Relaxed surfaces of Cu5O3 (P-3m1)

Miller indices refer to the conventional cell with roughly a = 6.0 Å, c = 7.2 Å. A slab's termination, or an adsorbate's site, needn't be the most stable one. Unless it was free, the lattice is the bulk crystal's, which may come from another functional.

A (0001) slab (20 Cu and 12 O atoms, net moment 3.9 μB), relaxed in r2SCAN:
32
Lattice="5.9265 0 0 -2.9632 5.1325 0 0 0 27.0058" pbc="T T F"
O 2.963 1.711 7.189
Cu 1.558 0.899 7.934
Cu 4.369 0.899 7.934
Cu 2.963 3.334 7.934
O 0 0 8.248
O 0 3.422 9.503
Cu 0 0 10.077
Cu 2.963 0.009 10.119
Cu 1.489 2.562 10.119
Cu 4.437 2.562 10.119
O 2.963 1.711 10.781
O 0 0 11.902
Cu 0 1.759 12.438
Cu -1.44 4.253 12.438
Cu 1.44 4.253 12.438
O 0 3.422 13.115
O 2.963 1.711 13.89
Cu 1.524 0.88 14.568
Cu 4.403 0.88 14.568
Cu 2.963 3.373 14.568
O 0 0 15.104
O 0 3.422 16.225
Cu 0 0 16.929
Cu -1.474 2.571 16.887
Cu 1.474 2.571 16.887
Cu 0 5.124 16.887
O 2.963 1.711 17.503
O 0 0 18.758
Cu 0 1.799 19.071
Cu -1.406 4.233 19.071
Cu 1.406 4.233 19.071
O 0 3.422 19.816
